Relaxed point defects in Ho2ZnTe2S2O14 (P-1)

Each is one defect in a periodic cell, named by the atoms that it adds and removes. Nearby atoms may have rearranged, and its site needn't be the most stable one. Unless it was free, the lattice is the bulk crystal's, which may come from another functional.

Ho in place of one O atom (Ho9O55S8Te8Zn4, charge +5), loosely relaxed in r2SCAN:
84
Lattice="5.8618 7.7416 -0.0058 -6.9189 4.4245 -6.9795 -8.1479 3.351 6.9398" pbc="T T T"
Te -3.276 10.531 -6.319
O -5.317 4.227 -5.703
S -7.428 7.1 -5.302
O -6.544 8.274 -5.159
O -4.574 11.192 -5.079
S -2.275 7.341 -4.958
O -2.062 10.942 -4.945
O -3.48 8.198 -4.503
O -6.964 6.186 -4.181
O 1.04 9.995 -4.066
O -1.848 6.484 -3.831
Ho -6.199 12.058 -3.664
Ho -6.252 3.947 -3.601
Ho -5.403 7.659 -3.3
Ho 0.166 8.036 -3.301
Ho -3.413 10.293 -3.197
O -9.772 6.097 -3.057
O -4.612 5.589 -2.949
O -6.063 9.855 -2.847
O -1.327 9.742 -2.585
O -2.296 12.209 -2.244
O -8.663 8.747 -2.025
O -4.581 11.86 -1.974
O -2.714 4.421 -1.942
S -9.414 5.231 -1.94
O -7.54 12.257 -1.884
S -4.091 4.881 -1.711
O -3.567 8.655 -1.694
O -4.995 3.735 -1.566
O 1.711 8.279 -1.606
O -11.344 8.086 -1.287
Te -7.163 9.493 -1.259
O -0.975 7.574 -1.152
O -6.282 7.776 -1.232
Te -2.764 1.653 -1.009
Te -1.942 9.129 -0.765
O -9.37 5.903 -0.669
O -4.132 5.803 -0.585
O 1.119 5.617 -0.471
O -9.055 13.563 -0.542
O 4.051 7.717 -0.375
Zn -14.776 7.879 -0.167
Zn -4.665 7.852 -0.053
Zn 0.686 7.525 -0.017
Zn -9.975 8.048 0.092
O -0.315 2.01 0.39
O -4.945 9.914 0.357
O 0.465 9.544 0.57
O -10.823 9.916 0.825
Te -1.9 6.095 0.927
O -2.86 7.774 0.85
Te -7.197 6.355 0.959
O -8.283 7.92 1.079
Te -6.409 13.82 1.186
O -4.669 3.904 1.532
O -0.406 7.03 1.603
O -5.664 7.245 1.614
O -4.415 11.905 1.639
S -5.594 2.79 1.659
S -5.095 10.593 1.652
O -1.14 10.974 1.654
O -9.327 11.622 1.71
O -1.906 3.059 1.832
O -10.819 7.098 1.775
O -6.509 10.725 1.995
O -7.954 5.783 2.598
O -2.688 5.83 2.595
O -4.35 9.819 2.701
O 0.565 9.87 2.967
Ho -4.135 7.5 3.18
Ho -2.653 11.466 3.286
Ho -9.297 7.438 3.354
Ho -3.372 3.888 3.542
O -4.984 5.515 3.922
O -2.339 9.126 4
O -7.677 9.131 4.105
O -9.918 5.14 4.382
O -5.543 8.191 4.805
O -7.129 3.996 5.056
O -7.664 7.041 5.132
S -6.959 8.328 5.14
O -2.948 7.199 5.246
S -2.019 8.322 5.213
Te -5.674 5.105 5.604

Ho in place of one O atom (Ho9O55S8Te8Zn4, charge -1), loosely relaxed in r2SCAN:
84
Lattice="5.8618 7.7416 -0.0058 -6.9189 4.4245 -6.9795 -8.1479 3.351 6.9398" pbc="T T T"
Te -2.157 10.53 -5.541
S -7.412 7.097 -5.265
O -4.62 9.72 -4.206
O 0.834 10.173 -4.188
O -2.785 11.86 -4.216
O -6.889 6.389 -4.069
O -1.822 6.383 -4.084
Ho -5.198 11.783 -3.83
Ho -6.526 4.124 -3.457
Ho 0.014 8.125 -3.445
Ho -5.325 8.093 -3.104
O -4.663 5.808 -2.914
O -9.795 5.905 -2.691
O -6.636 9.792 -2.636
O -1.321 9.828 -2.638
O -7.048 12.488 -2.429
O -2.664 4.735 -2
O 1.527 8.333 -1.877
O -9.191 11.449 -1.871
S -4.083 5.026 -1.773
O -4.87 3.789 -1.727
O -7.766 4.887 -1.717
O -8.889 8.426 -1.712
O -3.68 8.426 -1.677
O -4.061 11.519 -1.686
S -9.225 5.07 -1.603
O -11.529 7.723 -1.274
Te 3.07 9.22 -1.292
O -1.123 7.777 -1.082
O -6.354 7.785 -0.991
Te -2.179 9.346 -1.038
Te -7.439 9.388 -1.012
O 0.45 5.64 -0.751
O -8.439 13.454 -0.767
O -4.228 5.781 -0.526
O -9.47 5.724 -0.313
Zn -9.892 7.714 -0.04
Zn 0.511 7.883 0.005
Zn -4.631 7.755 0.093
O -10.473 9.606 0.424
O 0.305 9.891 0.384
O -0.552 1.843 0.527
O -5.103 9.735 0.495
Ho 2.113 5.302 0.731
O 2.072 7.368 0.942
O -13.362 7.81 0.929
Te -7.093 6.23 1.079
Te -1.921 6.159 1.131
Te -6.554 13.915 1.078
O -8.21 7.768 1.156
O -2.966 7.755 1.218
O -9.035 11.28 1.37
O 0.51 3.758 1.516
S -10.344 10.548 1.601
O -4.166 11.63 1.626
S -5.607 2.802 1.703
O -4.912 4.095 1.711
O -10.89 7.074 1.686
S -5.085 10.493 1.746
O -0.348 6.912 1.758
O -5.615 7.109 1.857
O -1.806 3.243 2.009
O -6.436 10.95 2.047
O -1.153 10.718 2.06
O -7.969 5.649 2.636
O 0.998 9.724 2.698
O -2.753 5.682 2.76
O -4.547 9.67 2.865
Ho -9.432 7.402 3.201
Ho -4.033 7.402 3.407
Ho -2.787 11.433 3.482
Ho -3.447 3.735 3.65
O -7.566 9.042 3.796
O -2.3 9.044 3.938
O -10.217 5.452 4.034
O -4.823 5.488 4.336
O -7.84 6.976 4.936
S -7.201 8.283 4.996
S -1.502 8.281 4.954
O -7.179 4.02 5.119
O -5.726 8.134 5.173
O -3.951 11.087 5.426
Te -5.679 4.838 5.906
Zn -2.363 10.974 6.703

Ho in place of one O atom (Ho9O55S8Te8Zn4, charge +2, atomic moments summing to 0.7 μB), loosely relaxed in r2SCAN:
84
Lattice="5.8618 7.7416 -0.0058 -6.9189 4.4245 -6.9795 -8.1479 3.351 6.9398" pbc="T T T"
O -5.407 4.274 -5.755
Te -3.502 10.165 -5.698
S -2.298 7.119 -5.184
S -7.285 7.33 -5.179
O -6.366 8.432 -5.219
O -1.703 8.495 -5.147
O -2.194 11.462 -5.117
O -3.739 7.227 -4.929
O 0.934 9.979 -4.172
O -6.917 6.407 -4.063
O -1.587 6.4 -4.095
O -4.285 9.812 -4.06
Ho -6.023 11.46 -3.602
Ho -6.264 3.968 -3.523
Ho 0.085 8.02 -3.316
Ho -5.088 7.952 -3.166
O -4.683 5.71 -2.859
O -4.149 12.309 -2.841
O -1.23 9.786 -2.676
O -6.565 9.654 -2.615
S -9.03 5.538 -2.104
O -7.369 12.419 -2.078
O -7.776 4.704 -1.981
O -2.638 4.714 -1.999
O -9.584 11.485 -1.756
S -4.048 4.972 -1.711
S 1.153 4.967 -1.739
O 1.606 8.266 -1.723
O -8.874 8.463 -1.714
O -3.598 8.479 -1.676
O -4.846 3.736 -1.646
O -11.499 7.961 -1.278
Te -2.805 1.646 -1.157
O -1.069 7.732 -1.065
O -6.301 7.675 -1.042
Te -2.055 9.35 -1.034
Te -7.381 9.247 -0.939
O -9.557 5.726 -0.722
O -4.176 5.768 -0.49
O -8.845 13.401 -0.473
O 0.905 5.591 -0.441
Zn 0.675 7.614 -0.04
Zn -9.943 7.699 -0.033
Zn -4.631 7.877 0.047
O -5.026 9.935 0.353
O 0.423 9.722 0.517
O -10.213 9.822 0.473
O -0.484 2.082 0.592
Te -7.049 6.176 1.014
Te -1.978 6.298 1.003
O -8.2 7.709 1.03
O -2.955 7.914 1.088
Te -6.49 13.873 1.116
O 2.174 7.273 1.295
O -4.537 11.924 1.646
O -4.838 4.032 1.712
O -10.879 7.137 1.719
O -0.439 7.11 1.695
O -5.617 7.17 1.73
S -5.186 10.615 1.653
S -5.472 2.709 1.788
Ho -2.42 1.102 2.039
O -6.621 10.707 1.959
O -1.783 3.346 2.097
O -0.957 10.526 2.314
O -7.869 5.632 2.61
O -2.735 5.896 2.699
O -4.473 9.843 2.719
O 1.329 9.689 2.758
Ho -9.271 7.339 3.303
Ho -4.133 7.594 3.327
Ho -2.797 11.461 3.567
Ho -3.466 4.099 3.693
O -9.952 5.421 4.114
O -7.684 9.074 4.113
O -2.461 9.134 4.144
O -4.969 5.639 4.194
O -5.548 8.271 4.968
O -7.594 6.972 5.139
O -7.16 4.048 5.189
S -1.863 8.284 5.211
O -3.885 11.198 5.717
Te -5.724 5.053 5.819
Zn -2.259 10.984 6.807

Ho in place of one O atom (Ho9O55S8Te8Zn4, charge +4, atomic moments summing to 0.7 μB), loosely relaxed in r2SCAN:
84
Lattice="5.8618 7.7416 -0.0058 -6.9189 4.4245 -6.9795 -8.1479 3.351 6.9398" pbc="T T T"
O -5.332 4.279 -5.753
S -7.383 7.128 -5.271
O -6.389 8.219 -5.239
S -2.257 7.359 -4.995
O -2.207 11.207 -4.999
O -4.776 10.767 -4.806
O -3.46 8.147 -4.495
O 1.005 10.025 -4.163
O -6.958 6.254 -4.106
O -1.768 6.488 -3.897
Ho -6.249 3.993 -3.645
Ho -6.428 11.815 -3.602
Ho 0.174 8.045 -3.367
Ho -5.371 7.731 -3.265
Ho -3.369 10.357 -3.198
O -9.494 6.291 -2.974
O -4.63 5.647 -2.93
O -6.271 9.765 -2.69
O -1.282 9.771 -2.62
O -4.618 12.01 -2.173
O -2.293 12.19 -2.173
O -2.682 4.565 -1.94
S -9.384 5.291 -1.943
S -4.086 4.907 -1.719
O 1.714 8.317 -1.724
O -3.583 8.686 -1.724
O -8.804 8.787 -1.726
O -7.623 12.016 -1.726
O -4.939 3.719 -1.644
O -11.385 8.041 -1.29
Te -2.646 1.6 -1.174
O -1 7.597 -1.215
O -6.312 7.696 -1.161
Te -7.204 9.407 -1.026
Te -1.94 9.158 -0.8
O -9.432 5.822 -0.604
O 1.031 5.649 -0.49
O -4.204 5.766 -0.542
O -8.994 13.535 -0.493
Zn 0.698 7.626 -0.139
Zn -4.66 7.824 -0.045
Zn -9.914 8.023 0.019
O -4.866 9.901 0.367
O -0.407 1.932 0.473
O 0.407 9.589 0.515
Te 3.382 6.259 0.689
O -2.854 7.795 0.806
O -10.77 9.927 0.78
Te -1.908 6.117 0.882
Te -7.145 6.278 1.007
O -8.222 7.855 1.071
Te -6.42 13.877 1.107
O -0.388 7.056 1.46
O -5.618 7.2 1.643
O -4.367 11.892 1.648
O -4.712 3.823 1.693
O -10.83 7.15 1.705
S 0.263 10.406 1.742
S -5.043 10.589 1.658
O -9.335 11.68 1.685
O -1.808 3.241 1.893
O -1.146 10.811 1.88
O -6.467 10.711 1.965
O -7.911 5.754 2.641
O -2.591 5.904 2.625
O -4.33 9.811 2.73
O 0.685 9.596 2.926
Ho -4.122 7.528 3.237
Ho -9.319 7.441 3.306
Ho -2.709 11.478 3.442
Ho -3.322 3.948 3.577
O -4.913 5.547 3.97
O -2.229 9.002 4.035
O -10.032 5.403 4.131
O -7.691 9.124 4.074
O -5.594 8.173 4.83
O -7.07 4.042 5.047
S -7.012 8.328 5.136
O -7.729 7.05 5.156
S -2.044 8.244 5.313
O -3.087 7.226 5.352
Te -5.635 5.114 5.64
O -3.818 11.133 5.775
Zn -7.909 3.415 6.758

Ho in place of one Zn atom (Ho9O56S8Te8Zn3, charge +1), loosely relaxed in r2SCAN:
84
Lattice="5.8618 7.7416 -0.0058 -6.9189 4.4245 -6.9795 -8.1479 3.351 6.9398" pbc="T T T"
Te -3.586 10.479 -5.76
O -5.211 4.288 -5.639
S -7.434 7.215 -5.18
S -2.258 7.171 -5.221
O -1.51 8.442 -5.213
O -6.665 8.459 -5.158
O -2.07 11.43 -5.125
O -3.682 7.41 -4.954
O -6.842 6.368 -4.107
O -1.627 6.38 -4.119
O -4.348 10.028 -4.127
O 0.958 9.99 -4.117
Ho -5.747 11.817 -3.604
Ho -6.342 4.011 -3.503
Ho 0.033 8.046 -3.351
Ho -5.165 8.078 -3.292
O -9.899 5.802 -2.897
O -4.694 5.753 -2.839
O -1.288 9.815 -2.697
O -6.534 9.851 -2.723
O -7.267 12.488 -2.055
O -7.885 4.744 -1.992
O -2.598 4.796 -2.008
S -9.311 5.027 -1.763
O -8.856 8.429 -1.813
O -3.597 8.378 -1.755
O 1.565 8.402 -1.787
O -4.732 3.706 -1.711
S -4.022 5.006 -1.734
O -4.228 11.524 -1.737
Te -2.83 1.68 -1.258
O -11.493 7.881 -1.263
O -6.285 7.77 -1.165
O -1.023 7.73 -1.14
Te -7.37 9.339 -1.12
Te -2.102 9.289 -1.078
O -4.178 5.719 -0.469
O 1.063 5.693 -0.49
O -9.442 5.775 -0.506
O -8.841 13.398 -0.545
Zn -9.871 7.784 -0.058
Zn 0.665 7.727 0.009
Ho 5.86 7.738 -0.006
Zn -4.604 7.756 -0.024
O -10.269 9.82 0.443
O -5.027 9.793 0.421
O -0.367 2.115 0.497
O 0.236 9.737 0.46
Te -7.106 6.223 1.033
Te -1.838 6.179 1.079
O -2.922 7.745 1.114
O -8.184 7.783 1.09
O 2.287 7.63 1.217
Te -6.377 13.831 1.203
O -4.977 3.988 1.689
O -10.772 7.11 1.739
O -5.608 7.134 1.707
S -5.183 10.507 1.685
S 0.105 10.486 1.716
O -4.472 11.806 1.662
O -0.348 7.083 1.765
O -1.321 10.771 1.944
O -1.941 3.024 2.01
O -6.607 10.718 1.958
O -7.919 5.695 2.651
O -2.671 5.658 2.678
O 0.691 9.71 2.85
O -4.513 9.759 2.791
Ho -4.036 7.438 3.243
Ho -9.236 7.468 3.3
Ho -2.866 11.5 3.457
Ho -3.463 3.696 3.561
O -10.163 5.527 4.066
O -4.857 5.49 4.076
O -7.576 9.133 4.07
O -2.362 9.146 4.059
O -5.522 8.103 4.907
O -7.135 4.084 5.08
O -2.543 7.055 5.111
S -1.774 8.299 5.133
O -7.693 7.071 5.165
S -6.946 8.342 5.173
O -3.996 11.226 5.594
Te -5.614 5.033 5.705

Ho in place of one Te atom (Ho9O56S8Te7Zn4, charge -1), loosely relaxed in r2SCAN:
84
Lattice="5.8618 7.7416 -0.0058 -6.9189 4.4245 -6.9795 -8.1479 3.351 6.9398" pbc="T T T"
Zn -6.89 4.418 -6.919
Ho -3.49 10.527 -6.152
O -1.492 8.431 -5.301
O -1.872 11.528 -5.269
O -3.642 7.38 -5.042
O -4.49 10.015 -4.375
O 0.87 10.085 -4.272
O -6.834 6.44 -4.163
O -1.583 6.409 -4.107
Ho -5.62 11.768 -3.832
Ho -6.414 4.109 -3.691
Ho -5.153 8.209 -3.46
Ho 0.083 8.134 -3.373
O -9.905 5.802 -2.919
O -4.675 5.804 -2.917
O -6.612 9.872 -2.82
O -1.312 9.858 -2.785
O -7.213 12.543 -2.098
O -7.865 4.793 -2.029
O -2.648 4.779 -2.025
O -4.825 3.764 -1.763
S -4.084 5.025 -1.796
O -8.855 8.4 -1.812
O -3.618 8.422 -1.826
O 1.608 8.419 -1.817
O -9.362 11.448 -1.841
O -4.164 11.467 -1.848
S -3.441 12.747 -1.816
S 1.241 5.012 -1.719
O -11.453 7.763 -1.219
O -6.264 7.836 -1.198
O -1.032 7.806 -1.187
Te -7.371 9.375 -1.189
Te -2.135 9.36 -1.176
Te 3.084 9.237 -0.998
O -8.831 13.427 -0.554
O -9.485 5.691 -0.526
O -4.222 5.758 -0.527
O 1.163 5.739 -0.448
Zn -4.631 7.763 -0.054
Zn -9.796 7.721 -0.033
Zn 0.574 7.814 0.02
O -0.433 2.036 0.437
O -10.185 9.741 0.444
O 0.129 9.864 0.442
O -4.968 9.804 0.476
O -13.255 7.786 1.035
O 2.229 7.872 1.028
Te -1.898 6.156 1.073
O -3 7.703 1.137
Te -6.416 13.912 1.067
Te -7.099 6.144 1.154
O -8.2 7.685 1.193
S -5.829 2.804 1.738
S -0.569 2.764 1.704
O 0.149 4.044 1.654
O -5.091 4.081 1.728
O -0.432 7.102 1.738
S -10.355 10.497 1.69
O -10.771 7.046 1.773
O -5.612 7.096 1.776
S -5.139 10.497 1.753
O -4.381 11.759 1.789
O -1.996 2.984 1.974
O -6.571 10.755 1.971
O -1.388 10.776 2.028
O -2.701 5.619 2.688
O -7.887 5.644 2.79
O 0.69 9.756 2.812
O -4.562 9.694 2.87
Ho -4.036 7.373 3.323
Ho -9.289 7.368 3.395
Ho -3.493 3.665 3.577
Ho -2.874 11.429 3.659
O -7.516 9.145 4.109
O -2.382 9.091 4.051
O -4.859 5.42 4.227
O -10.031 5.428 4.347
O -5.466 8.094 4.996
S -1.716 8.312 5.144
O -7.157 3.964 5.221
O -7.671 7.11 5.241
O -3.984 11.015 5.816
Te -5.641 4.873 5.857

Zn in place of one O atom (Ho8O55S8Te8Zn5, charge +2), loosely relaxed in r2SCAN:
84
Lattice="5.8618 7.7416 -0.0058 -6.9189 4.4245 -6.9795 -8.1479 3.351 6.9398" pbc="T T T"
O -5.363 4.294 -5.751
Te -3.547 10.378 -5.789
S -7.395 7.145 -5.166
S -2.315 7.156 -5.184
O -1.646 8.482 -5.164
O -2.207 11.568 -5.077
O -3.752 7.331 -4.931
Zn -3.54 13.057 -4.625
O -4.448 9.959 -4.217
O 0.913 9.984 -4.205
O -6.739 6.345 -4.097
O -1.641 6.397 -4.087
Ho -6.04 11.635 -3.57
Ho -6.243 3.992 -3.521
Ho 0.053 8.04 -3.363
Ho -5.145 8.038 -3.23
O -4.635 5.741 -2.813
O -4.109 12.463 -2.787
O -1.252 9.812 -2.703
O -6.518 9.787 -2.57
S -8.906 5.595 -1.975
O -7.381 12.45 -1.966
O -7.723 4.661 -1.897
O -2.567 4.761 -1.938
O 1.61 8.348 -1.785
O -4.719 3.692 -1.693
S -3.997 4.98 -1.694
S 1.169 4.994 -1.734
O -8.872 8.526 -1.705
O -3.616 8.477 -1.728
O -9.603 11.52 -1.734
Te -2.761 1.579 -1.19
O -11.499 7.897 -1.245
O -6.307 7.717 -1.071
O -1.058 7.75 -1.121
Te -2.078 9.351 -1.074
Te -7.363 9.305 -0.941
O -9.452 5.735 -0.591
O -8.923 13.466 -0.452
O -4.172 5.714 -0.438
O 1.019 5.658 -0.428
Zn -9.915 7.745 0.004
Zn 0.637 7.701 -0.042
Zn -4.623 7.799 0.026
O -4.994 9.88 0.384
O -0.356 2.068 0.524
O 0.352 9.722 0.531
O -10.273 9.82 0.483
Te -1.927 6.199 1.025
Te -7.092 6.177 1.079
O -8.2 7.731 1.116
O -2.961 7.78 1.124
Te -6.479 13.88 1.102
O 2.283 7.57 1.152
O -10.874 7.123 1.745
O -0.407 7.085 1.692
S -5.152 10.559 1.684
O -4.462 11.854 1.694
S -5.589 2.695 1.811
O -4.864 3.973 1.766
O -5.622 7.138 1.755
O 0.066 4.06 1.882
O -6.586 10.704 1.97
O -1.974 2.758 2.148
O -1.128 10.644 2.172
O -7.918 5.657 2.692
O -2.662 5.726 2.706
O -4.471 9.771 2.757
O 1.012 9.644 2.875
Ho -9.284 7.41 3.323
Ho -4.09 7.5 3.32
Ho -2.818 11.442 3.555
Ho -3.477 3.93 3.689
O -10.107 5.453 4.148
O -7.675 9.125 4.138
O -2.431 9.141 4.131
O -4.932 5.548 4.186
O -5.548 8.214 4.921
O -7.179 4.041 5.185
O -7.65 7.035 5.184
S -1.887 8.325 5.254
Te -5.707 5.01 5.819
O -3.918 11.147 5.764
Zn -2.273 11.071 6.892

Zn in place of one O atom (Ho8O55S8Te8Zn5, charge +4), loosely relaxed in r2SCAN:
84
Lattice="5.8618 7.7416 -0.0058 -6.9189 4.4245 -6.9795 -8.1479 3.351 6.9398" pbc="T T T"
O -5.381 4.214 -5.677
S -7.359 7.153 -5.269
O -6.472 8.33 -5.184
S -2.214 7.35 -5.033
O -2.277 11.04 -4.822
O -3.464 8.141 -4.603
O -6.856 6.266 -4.161
O 1.02 9.991 -4.058
O -1.788 6.48 -3.91
Ho -5.978 11.991 -3.583
Ho -6.263 3.999 -3.55
Ho 0.166 8.03 -3.263
Zn -3.014 9.965 -3.33
Ho -5.325 7.804 -3.243
O -9.893 5.884 -3.047
O -4.609 5.66 -2.922
O -6.377 9.85 -2.824
O -1.225 9.79 -2.518
O -4.097 11.44 -2.232
O -7.843 4.838 -2.124
S -9.281 5.051 -1.98
O -2.62 4.602 -1.949
O -8.829 8.542 -1.853
O -7.42 12.46 -1.917
O -3.557 8.613 -1.843
S -4.027 4.949 -1.72
O -4.833 3.721 -1.623
O 1.712 8.29 -1.611
O -11.459 7.973 -1.284
O -6.303 7.801 -1.185
Te -7.322 9.437 -1.213
O -0.989 7.623 -1.088
Te -2.792 1.679 -1.022
Te -2.018 9.173 -0.802
O -9.596 5.591 -0.671
O -4.15 5.811 -0.553
O 1.034 5.61 -0.497
O 4.123 7.734 -0.506
O -9.038 13.56 -0.525
Zn -4.693 7.837 -0.011
Zn -9.954 7.885 -0.035
Zn 0.672 7.573 0.083
O -0.319 2.044 0.423
O -4.994 9.894 0.358
O 0.309 9.623 0.473
Te 3.543 6.269 0.676
O -10.666 9.936 0.715
O -2.91 7.776 0.9
Te -1.882 6.133 1.018
Te -7.194 6.283 0.975
O -8.296 7.836 1.042
Te -6.456 13.813 1.19
O 2.165 7.265 1.444
O -4.759 3.909 1.539
S -5.669 2.775 1.647
O -10.849 7.096 1.735
O -5.684 7.187 1.657
S -5.148 10.559 1.662
O -1.213 10.952 1.743
O -9.301 11.696 1.727
O -4.464 11.868 1.676
O -0.457 7.087 1.772
O -1.836 3.109 1.927
O -6.565 10.703 1.984
O -7.984 5.737 2.598
O -2.745 5.759 2.631
O -4.424 9.774 2.713
O 0.586 9.791 2.886
Ho -4.116 7.471 3.229
Ho -9.296 7.447 3.305
Ho -2.735 11.457 3.328
Ho -3.43 3.766 3.532
O -4.954 5.488 3.972
O -2.383 9.183 4.031
O -7.651 9.107 4.064
O -9.97 5.231 4.366
O -5.541 8.167 4.862
O -7.175 4.029 5.054
O -7.669 7.014 5.093
S -6.978 8.309 5.137
O -2.753 7.164 5.203
S -1.932 8.377 5.202
Te -5.683 5.069 5.629
Zn -7.863 3.468 6.81

Zn in place of one O atom (Ho8O55S8Te8Zn5, charge -2), loosely relaxed in r2SCAN:
84
Lattice="5.8618 7.7416 -0.0058 -6.9189 4.4245 -6.9795 -8.1479 3.351 6.9398" pbc="T T T"
Zn -1.354 11.887 -6.635
Te -4.358 10.04 -5.785
S -7.528 7.149 -5.161
S -2.293 7.1 -5.15
O -3.716 7.486 -4.953
O -1.436 8.301 -4.962
O -1.724 11.602 -4.815
O 1.037 10.136 -4.433
O -1.902 6.139 -4.135
O -6.793 6.494 -4.013
Zn -2.608 10.133 -4.019
Ho -5.76 11.914 -3.726
Ho -6.013 4.175 -3.525
Ho 0.268 8.263 -3.294
Ho -5.182 8.021 -3.24
O -9.903 5.876 -2.9
O -6.435 9.864 -2.758
O -4.484 5.789 -2.749
O -0.512 10.098 -2.514
O -7.286 12.504 -2.092
O -7.905 4.743 -2.025
O -2.346 4.963 -1.856
S -9.316 5.054 -1.806
O -8.857 8.509 -1.816
O -9.452 11.488 -1.782
O -4.295 11.575 -1.849
O -4.364 3.7 -1.683
O 1.781 8.31 -1.725
S -3.788 5.04 -1.633
O -3.817 8.191 -1.625
Te -2.247 9.442 -1.585
O -1.072 7.859 -1.434
O -11.458 7.814 -1.223
Te -7.335 9.391 -1.157
O -6.366 7.77 -1.127
Te -2.642 1.544 -1.038
O 0.606 5.822 -0.77
O -9.454 5.756 -0.527
O -8.785 13.418 -0.486
O -4.095 5.694 -0.361
Zn 0.477 7.832 -0.091
Zn -9.811 7.862 -0.072
Zn -4.578 7.796 0.097
O -5.019 9.799 0.44
O -10.282 9.913 0.441
O 0.303 9.827 0.464
O -0.365 1.961 0.591
O -13.328 7.778 0.835
Te -6.401 13.945 0.845
Te -7.115 6.2 1.025
O -8.187 7.766 1.095
Te -1.918 6.192 1.167
O 2.092 7.594 1.178
O -3.033 7.707 1.353
O -10.794 7.11 1.591
S -5.127 10.537 1.7
S 0.067 10.512 1.725
O -4.326 11.767 1.673
O -5.083 4.061 1.78
O -0.043 4.068 1.757
O -5.643 7.097 1.768
O -0.461 7.171 1.798
O -1.367 10.698 1.942
O -6.541 10.84 1.927
O -2.055 2.806 2.059
O -7.96 5.644 2.61
O -2.68 5.6 2.781
O -4.558 9.745 2.83
O 0.679 9.741 2.861
Ho -9.326 7.365 3.26
Ho -4.117 7.405 3.402
Ho -3.532 3.716 3.617
Ho -2.835 11.433 3.575
O -7.645 9.069 3.778
O -2.432 9.129 4.122
O -10.098 5.455 4.231
O -4.844 5.499 4.293
O -7.062 3.95 4.936
O -5.679 8.226 4.928
O -7.787 7.07 5.038
S -7.135 8.394 5.012
S -1.783 8.327 5.195
Te -5.759 4.868 5.849
O -3.765 11.156 5.765

Zn in place of one O atom (Ho8O55S8Te8Zn5, charge -4), relaxed in r2SCAN:
84
Lattice="5.8618 7.7416 -0.0058 -6.9189 4.4245 -6.9795 -8.1479 3.351 6.9398" pbc="T T T"
Zn -1.457 11.81 -6.565
Te -4.166 10.059 -5.981
S -7.5 7.183 -5.224
S -2.346 7.076 -5.11
O -3.749 7.496 -4.918
O -1.453 8.245 -4.899
O -1.849 11.689 -4.716
O 1.008 10.093 -4.472
O -1.989 6.077 -4.123
O -6.748 6.509 -4.113
Zn -2.673 10.129 -3.965
Ho -5.54 11.906 -3.769
Ho -6.004 4.172 -3.566
Ho 0.276 8.28 -3.316
Ho -5.204 8.035 -3.179
O -9.798 5.929 -2.863
O -5.6 10.055 -2.853
O -4.478 5.722 -2.726
O -0.595 10.098 -2.582
O -7.306 12.428 -2.201
O -7.713 4.959 -1.976
O -2.362 4.894 -1.801
S -9.144 5.156 -1.758
Te -7.479 9.346 -1.782
O -4.023 11.638 -1.808
O -4.386 3.631 -1.681
O 1.769 8.301 -1.743
S -3.813 4.975 -1.599
O -3.725 8.024 -1.56
O -9.192 8.349 -1.626
Te -2.291 9.384 -1.541
O -1.033 7.86 -1.443
O -6.376 7.767 -1.208
O -11.656 7.732 -1.119
Te -2.66 1.492 -0.986
O 0.594 5.807 -0.77
O -9.351 5.814 -0.464
O -8.698 13.435 -0.54
O -4.128 5.609 -0.326
Zn 0.472 7.819 -0.084
Zn -4.714 7.842 0.079
Zn -9.835 7.93 0.087
O -4.938 9.836 0.441
O -0.42 1.959 0.531
O 0.311 9.824 0.493
O -10.351 9.929 0.465
Te -6.444 13.96 0.8
O -13.438 7.744 0.927
Te -7.156 6.245 1.039
O 2.19 7.62 1.031
Te -1.92 6.237 1.179
O -3.05 7.734 1.348
O -8.231 7.765 1.27
O 0.014 4.082 1.629
O -10.858 7.1 1.621
S -5.125 10.543 1.691
O -4.36 11.802 1.704
S -5.8 2.778 1.755
O -5.149 4.094 1.781
O -5.654 7.113 1.789
O -0.405 7.163 1.797
O -6.543 10.799 1.919
O -2.021 2.88 2.05
O -1.377 10.644 1.975
O -7.971 5.597 2.618
O -2.722 5.629 2.779
O -4.552 9.761 2.838
O 0.719 9.778 2.881
Ho -9.365 7.318 3.289
Ho -4.134 7.412 3.397
Ho -2.87 11.42 3.572
Ho -3.518 3.702 3.664
O -7.72 9.095 3.789
O -2.42 9.148 4.094
O -10.104 5.423 4.277
O -4.855 5.481 4.343
O -7.146 4.011 4.938
O -5.72 8.247 4.862
O -7.803 7.075 5.018
S -7.172 8.41 4.991
S -1.768 8.318 5.144
O -2.612 7.116 5.194
O -3.791 11.105 5.786
Te -5.82 4.867 5.87
